Relaxed surfaces of Ti2TaC2 (C2/c)

Miller indices refer to the conventional cell with roughly a = 5.3 Å, b = 9.3 Å, c = 5.4 Å, beta = 108.8°. A slab's termination, or an adsorbate's site, needn't be the most stable one. Unless it was free, the lattice is the bulk crystal's, which may come from another functional.

A (10-1) slab (20 C, 10 Ta and 20 Ti atoms), relaxed in r2SCAN:
50
Lattice="6.2189 0 0 0 9.2577 0 0 0 23.5824" pbc="T T F"
C 0.774 0.745 7.398
C 3.872 0.757 7.424
C 0.762 3.872 7.424
C 3.883 3.884 7.398
Ta 5.445 5.236 7.547
Ta 2.335 8.651 7.547
Ti 2.312 5.242 7.554
Ti 5.422 8.644 7.554
Ti 2.324 2.332 7.678
Ti 5.434 2.297 7.678
Ta 0.76 0.682 9.644
Ta 3.87 3.947 9.644
C 2.319 5.413 9.616
C 5.432 5.405 9.628
Ti 0.765 6.922 9.642
Ti 3.874 6.965 9.642
C 2.323 8.482 9.628
C 5.428 8.473 9.616
Ti 3.88 0.676 9.652
Ti 0.771 3.953 9.652
C 0.764 0.783 11.804
C 3.868 0.783 11.778
Ti 2.316 2.294 11.791
Ti 5.425 2.335 11.791
C 0.758 3.846 11.778
C 3.873 3.846 11.804
Ta 2.316 5.277 11.791
Ti 5.425 5.272 11.791
Ti 2.316 8.614 11.791
Ta 5.425 8.609 11.791
Ti 0.751 0.676 13.93
Ta 3.871 0.682 13.939
Ta 0.762 3.947 13.939
Ti 3.861 3.953 13.93
Ti 3.867 6.922 13.94
Ti 0.757 6.965 13.94
C 2.313 5.413 13.966
C 5.418 5.405 13.955
C 2.309 8.482 13.955
C 5.422 8.473 13.966
Ti 2.307 2.332 15.904
Ti 5.417 2.297 15.904
Ti 2.319 5.242 16.028
Ta 5.406 5.236 16.035
Ti 5.429 8.644 16.028
Ta 2.296 8.651 16.035
C 3.858 0.745 16.184
C 0.76 0.757 16.158
C 0.749 3.884 16.184
C 3.869 3.872 16.158

A (131) slab (20 C, 10 Ta and 20 Ti atoms), relaxed in r2SCAN:
50
Lattice="6.9227 0 0 2.7232 8.2162 0 0 0 23.8474" pbc="T T F"
C 2.398 0.346 7.441
C 5.233 1.693 7.416
C 3.743 4.459 7.441
C 6.574 5.795 7.37
Ti 3.243 2.364 7.592
Ti 5.741 3.797 7.629
Ta 4.586 6.44 7.607
Ta 7.119 7.903 7.648
Ti 0.385 1 7.689
Ti 1.727 5.127 7.702
Ta 5.21 1.704 9.649
Ti 6.55 5.813 9.639
C 0.362 1.003 9.729
Ti 3.823 4.44 9.738
C 1.739 5.138 9.733
Ti 2.426 0.336 9.758
Ta 7.825 3.123 9.794
C 5.847 3.785 9.762
Ti 9.186 7.225 9.81
C 7.199 7.865 9.756
Ti 0.421 1.009 11.812
Ta 1.785 5.105 11.811
C 2.421 0.361 11.915
C 1.038 3.062 11.932
Ti 5.863 3.773 11.946
C 3.781 4.438 11.919
C 2.402 7.201 11.928
Ti 7.243 7.865 11.901
Ti 3.039 2.414 12.035
Ta 4.398 6.534 12.036
Ti 3.919 4.414 14.037
Ta 2.557 0.3 14.053
C 3.097 2.419 14.118
Ti 1.034 3.087 14.089
C 5.906 3.774 14.091
C 4.443 6.501 14.115
Ti 9.282 7.199 14.11
C 7.259 7.854 14.085
Ta 5.172 1.719 14.199
Ti 6.555 5.825 14.209
Ti 4.456 6.512 16.145
Ti 3.074 2.423 16.159
Ta 5.987 3.736 16.2
Ta 8.519 5.199 16.24
Ti 7.364 7.842 16.218
Ti 7.139 1.059 16.256
C 5.149 1.729 16.432
C 1.061 3.077 16.407
C 2.44 7.18 16.406
C 6.531 5.844 16.477

A (11-1) slab (12 C, 6 Ta and 12 Ti atoms), relaxed in r2SCAN:
30
Lattice="5.3391 0 0 1.8033 5.9517 0 0 0 25.2451" pbc="T T F"
Ti 2.571 4.89 7.549
Ta 1.666 1.936 7.552
C 5.317 0.821 7.986
C 6.213 3.783 7.993
Ti 5.348 5.678 8.649
Ti 4.412 2.713 8.667
C 2.633 1.629 9.348
C 3.55 4.599 9.326
Ta 0.928 0.51 10.001
Ti 1.833 3.505 10.007
Ti 3.413 1.383 11.368
Ta 4.319 4.362 11.37
C 1.74 0.27 11.994
C 2.63 3.245 11.966
Ti 0.874 2.156 12.611
Ti 1.743 5.139 12.634
C 4.413 1.074 13.251
C 5.326 4.05 13.279
Ta 3.637 2.934 13.875
Ti 4.543 5.912 13.878
Ta 5.225 0.834 15.244
Ti 6.123 3.79 15.238
C 4.406 2.696 15.92
C 5.323 5.667 15.897
Ti 2.608 1.618 16.597
Ti 3.544 4.583 16.578
C 0.836 0.523 17.259
C 1.742 3.512 17.252
Ti 5.384 2.406 17.696
Ta 6.289 5.359 17.693
